Relaxed surfaces of BeCN2 (I-42d)

Miller indices refer to the conventional cell with roughly a = 3.8 Å, c = 6.8 Å. A slab's termination, or an adsorbate's site, needn't be the most stable one. Unless it was free, the lattice is the bulk crystal's, which may come from another functional.

A (110) slab (8 Be, 8 C and 16 N atoms), relaxed in r2SCAN:
32
Lattice="4.3703 0 0 -1.157 4.2144 0 0 0 22.9335" pbc="T T F"
N -0.45 3.518 6.637
Be 2.137 0.061 6.902
N 2.408 1.716 6.974
C 3.697 2.328 7.09
N 0.207 1.638 7.975
C 1.608 2.105 8.131
Be 3.204 4.202 8.093
N 1.653 3.586 8.275
N 2.222 1.472 9.374
Be 3.787 2.072 9.499
C 1.031 4.204 9.482
N -0.392 3.757 9.582
N 1.792 3.761 10.685
Be 1.605 2.087 10.808
C 3.213 4.184 10.797
N 0.044 1.455 10.929
N -0.535 3.562 12.005
C 3.791 2.077 12.136
Be 1.027 4.194 12.125
N 2.37 1.654 12.249
N 0.187 1.65 13.351
Be 3.209 4.179 13.434
C 1.61 2.097 13.451
N 1.643 3.579 13.56
N 2.232 1.479 14.658
Be 3.783 2.094 14.841
C 1.03 4.212 14.803
N -0.372 3.745 14.958
C 4.276 0.221 15.844
Be 1.558 2.168 16.031
N 1.83 3.823 15.959
N 0.128 1.411 16.297

A (102) slab (18 Be, 18 C and 36 N atoms), relaxed in r2SCAN:
72
Lattice="3.7475 0 0 0 10.2219 0 0 0 23.8428" pbc="T T F"
N 2.992 1.499 6.645
N 3.048 3.836 6.823
N 2.649 8.918 6.819
Be 3.597 7.624 6.913
Be 3.598 10.194 6.872
N 2.846 6.17 6.99
C 3.578 2.552 7.084
C 3.587 5.031 7.181
Be 1.879 1.16 8.018
N 0.968 5.102 7.96
N 1.104 7.543 8.038
C 1.926 8.836 8.013
N 0.806 2.479 8.128
Be 1.856 3.719 8.081
C 1.851 6.309 8.068
N 0.966 9.996 8.162
N 2.827 8.873 9.274
N 2.998 1.084 9.354
C 0.025 2.342 9.415
Be 3.725 4.91 9.43
N 2.636 6.196 9.373
Be 0.01 7.484 9.362
C 0.019 10.013 9.352
N 2.824 3.504 9.494
Be 1.892 0.972 10.634
N 0.952 2.381 10.554
N 1.116 4.819 10.645
Be 1.895 8.661 10.637
N 0.787 9.934 10.64
C 1.881 3.538 10.653
C 1.883 6.111 10.651
N 0.949 7.254 10.758
N 2.823 6.13 11.811
Be 0.008 2.164 11.926
N 2.653 3.449 11.921
Be 0.008 4.734 11.917
C 0.015 7.288 11.927
N 2.995 8.56 11.921
C 0.015 9.831 11.916
N 2.823 0.767 12.032
N 0.949 9.865 13.085
C 1.883 0.786 13.192
N 1.116 2.079 13.198
C 1.881 3.359 13.19
Be 1.892 5.926 13.209
N 0.787 7.186 13.203
Be 1.895 8.458 13.206
N 0.952 4.517 13.289
N 2.824 3.394 14.348
Be 3.725 1.988 14.412
C 0.025 4.555 14.427
N 2.636 0.702 14.47
N 2.998 5.813 14.489
C 0.019 7.106 14.491
Be 0.01 9.636 14.48
N 2.827 8.246 14.569
N 0.806 4.418 15.715
N 0.966 7.124 15.681
C 1.851 0.589 15.775
Be 1.856 3.179 15.762
Be 1.879 5.738 15.825
C 1.926 8.283 15.83
N 1.104 9.576 15.805
N 0.968 1.795 15.883
C 3.587 1.867 16.662
C 3.578 4.346 16.759
N 2.846 0.727 16.853
Be 3.597 9.496 16.93
N 3.048 3.062 17.02
Be 3.598 6.925 16.971
N 2.649 8.201 17.024
N 2.992 5.398 17.198
